Relaxed structures from a DFT study of these cases:
- 1,3-dimethylimidazol-2-ylidene adsorbed on amorphous Al2O3 with 7.2 OH per nm²
- the reaction O-H* + IMe → O* and (IMe·H)* (IMe = 1,3-dimethylimidazol-2-ylidene) on amorphous Al2O3 with 7.2 OH per nm²

They can include metastable forms and reference structures, such as a clean host or a free molecule. Learned potentials proposed many of the starting structures, and made any amorphous part.

A slab (Al36C5H22N2O61), relaxed in r2SCAN+rVV10 with the first 52 atoms held:
126
Lattice="10.3634 0 0 -0.0736 10.699 0 0 0 32.5" pbc="T T F"
H 0.559 4.656 6
H 9.607 0.713 6.199
H 5.632 10.403 6.731
O 0.467 5.129 6.829
O 9.748 10.666 6.761
H 9.216 6.821 7.071
O 5.081 10.394 7.52
H 5.85 3.325 7.611
H 1.074 0.032 7.696
O 8.667 6.339 7.703
O 9.895 2.857 7.856
O 7.309 9.059 7.923
O 7.394 1.112 8.008
O 5.21 2.731 8.013
O 2.407 3.369 8.13
Al 9.449 4.684 8.081
Al 1.776 5.05 8.104
O 2.843 6.349 8.106
Al 8.641 10.293 8.097
O 1.708 0.529 8.281
Al 1.059 2.227 8.485
Al 5.694 1.061 8.626
O 7.882 4.029 8.639
O 9.609 8.793 8.656
Al 8.473 2.212 8.85
Al 5.698 9.097 8.78
Al 8.071 7.672 8.858
O 3.776 9.044 9.201
Al 3.864 3.176 9.336
O 0.419 4.942 9.326
O 9.387 0.712 9.424
Al 3.141 7.388 9.432
O 4.031 1.361 9.509
O 6.329 7.542 9.528
Al 2.936 10.63 9.5
O 5.972 10.427 9.972
Al 6.879 4.149 10.114
O 0.801 2.328 10.245
O 5.134 4.168 10.174
Al 10.305 8.272 10.16
O 1.593 7.613 10.329
O 9.011 7.104 10.36
O 7.605 2.534 10.503
O 2.728 4.054 10.619
Al 0.226 0.58 10.739
O 4.096 6.629 10.674
Al 0.954 4.024 10.781
O 1.936 10.629 10.955
O 7.274 5.504 11.122
Al 5.875 6.843 11.183
O 9.971 9.604 11.252
Al 4.009 4.947 11.604
Al 8.885 5.938 11.689
Al 5.96 10.146 11.66
O 10.062 4.564 11.969
Al 8.072 1.776 12.052
Al 1.96 7.26 12.077
O 9.817 1.387 12.21
O 6.324 8.407 12.169
O 7.273 0.311 12.457
O 4.466 10.609 12.504
O 2.449 5.636 12.571
O 5.237 5.932 12.612
O 0.243 7.462 12.71
O 4.479 3.548 12.777
Al 2.592 10.358 12.796
Al 10.041 9.171 12.897
O 2.734 8.487 13.03
O 7.572 3.008 13.196
O 2.273 1.459 13.327
O 8.619 5.96 13.499
O 0.857 10.222 13.556
Al 0.421 1.219 13.703
Al 3.452 2.604 13.845
Al 5.971 3.309 13.757
Al 9.718 4.415 13.816
Al 7.001 8.528 13.818
O 8.755 8.698 13.991
Al 5.005 0.119 14.228
Al 2.271 5.375 14.318
Al 5.109 6.137 14.306
O 0.279 2.933 14.378
Al 9.961 7.085 14.469
O 5.021 1.887 14.552
O 0.553 5.549 14.576
H 1.203 3.262 14.714
O 6.428 9.973 14.748
O 6.474 7.147 14.776
O 3.47 10.075 14.781
O 2.622 3.76 14.853
O 6.029 4.702 14.903
O 3.493 6.569 14.88
Al 2.836 8.41 14.948
O 9.425 0.913 14.96
Al 7.618 5.657 15.038
O 8.628 4.179 15.294
O 0.982 8.068 15.251
Al 7.941 10.661 15.455
H 1.976 0.653 15.793
Al 9.012 2.515 15.766
O 8.825 6.772 15.936
H 6.506 1.886 15.954
O 7.407 1.585 16.126
H 0.965 8.035 16.216
H 8.489 7.623 16.281
O 8.299 9.529 16.747
O 3.1 8.384 16.759
C 1.882 0.711 16.877
H 3.287 7.498 17.075
H 1.127 1.431 17.19
H 9.097 9.73 17.24
H 1.577 10.408 17.232
O 9.788 2.567 17.328
N 3.177 1.091 17.426
H 3.023 3.225 17.36
C 3.618 2.373 17.641
H 3.968 9.847 17.608
H 9.912 3.454 17.666
C 4.138 0.229 17.759
C 4.878 2.275 18.145
N 5.18 0.932 18.215
H 6.556 10.13 18.284
H 5.59 3.028 18.433
H 7.214 1.057 18.612
C 6.393 0.366 18.788
H 6.251 0.203 19.856

A slab (Al36C5H22N2O61), relaxed in r2SCAN+rVV10 with the first 52 atoms held:
126
Lattice="10.3634 0 0 -0.0736 10.699 0 0 0 32.5" pbc="T T F"
H 0.559 4.656 6
H 9.607 0.713 6.198
H 5.632 10.403 6.731
O 0.467 5.129 6.828
O 9.748 10.666 6.761
H 9.216 6.821 7.071
O 5.081 10.394 7.52
H 5.85 3.325 7.611
H 1.074 0.032 7.696
O 8.667 6.339 7.703
O 9.895 2.857 7.856
O 7.309 9.059 7.923
O 7.394 1.112 8.008
O 5.21 2.731 8.013
O 2.407 3.369 8.13
Al 9.449 4.684 8.081
Al 1.776 5.05 8.104
O 2.843 6.349 8.106
Al 8.641 10.293 8.097
O 1.708 0.529 8.281
Al 1.059 2.227 8.485
Al 5.694 1.061 8.626
O 7.882 4.029 8.639
O 9.609 8.793 8.656
Al 8.473 2.212 8.85
Al 5.698 9.097 8.78
Al 8.071 7.672 8.858
O 3.776 9.044 9.201
Al 3.864 3.176 9.336
O 0.419 4.942 9.326
O 9.387 0.712 9.424
Al 3.141 7.388 9.432
O 4.031 1.361 9.509
O 6.329 7.542 9.528
Al 2.936 10.63 9.5
O 5.972 10.427 9.972
Al 6.879 4.149 10.114
O 0.801 2.328 10.245
O 5.134 4.168 10.174
Al 10.305 8.272 10.16
O 1.593 7.613 10.329
O 9.011 7.104 10.36
O 7.605 2.534 10.503
O 2.728 4.054 10.619
Al 0.226 0.58 10.739
O 4.096 6.629 10.674
Al 0.954 4.024 10.781
O 1.936 10.629 10.955
O 7.274 5.504 11.122
Al 5.875 6.843 11.183
O 9.971 9.604 11.252
Al 4.009 4.947 11.604
Al 8.888 5.932 11.694
Al 5.949 10.147 11.662
O 10.073 4.568 11.972
Al 8.065 1.774 12.054
Al 1.962 7.273 12.072
O 9.804 1.37 12.204
O 6.314 8.411 12.176
O 7.256 0.313 12.46
O 4.455 10.618 12.516
O 2.447 5.641 12.56
O 5.238 5.932 12.609
O 0.256 7.471 12.711
O 4.46 3.577 12.813
Al 2.579 10.361 12.789
Al 10.041 9.182 12.9
O 2.749 8.485 13.038
O 7.553 3.009 13.188
O 2.259 1.462 13.308
O 8.627 5.956 13.502
O 0.863 10.229 13.553
Al 0.394 1.236 13.715
Al 3.464 2.556 13.809
Al 5.973 3.314 13.779
Al 9.731 4.389 13.836
Al 7.009 8.542 13.822
O 8.764 8.675 13.985
Al 5.006 0.115 14.242
Al 2.252 5.414 14.289
Al 5.125 6.143 14.3
O 0.195 2.903 14.398
Al 9.951 7.09 14.46
O 5.003 1.89 14.556
O 0.555 5.555 14.586
H 1.571 3.357 14.83
O 2.544 3.726 14.825
O 6.48 7.154 14.775
O 6.433 9.983 14.761
O 3.469 10.08 14.806
O 6.023 4.708 14.914
O 3.499 6.533 14.878
Al 2.841 8.413 14.95
O 9.439 0.839 14.988
Al 7.629 5.658 15.048
O 8.62 4.195 15.318
O 0.995 8.062 15.253
Al 7.922 10.688 15.511
Al 9.134 2.527 15.704
H 1.786 0.29 15.926
O 8.83 6.788 15.942
H 6.564 1.976 16.031
O 7.458 1.634 16.126
H 0.977 7.982 16.215
H 8.483 7.637 16.281
O 3.144 8.329 16.749
O 8.232 9.53 16.795
C 1.704 0.417 17.005
H 3.356 7.438 17.028
H 0.921 1.126 17.272
O 9.896 2.574 17.288
H 9.03 9.712 17.298
H 1.462 10.134 17.441
N 2.974 0.923 17.514
H 2.537 3.013 17.601
H 3.996 9.795 17.584
H 9.868 3.448 17.68
C 4.046 0.174 17.77
C 3.265 2.239 17.774
N 5.015 0.981 18.217
C 4.55 2.279 18.22
H 6.517 10.308 18.267
H 7.051 1.284 18.54
H 5.171 3.102 18.525
C 6.294 0.534 18.757
H 6.199 0.384 19.833
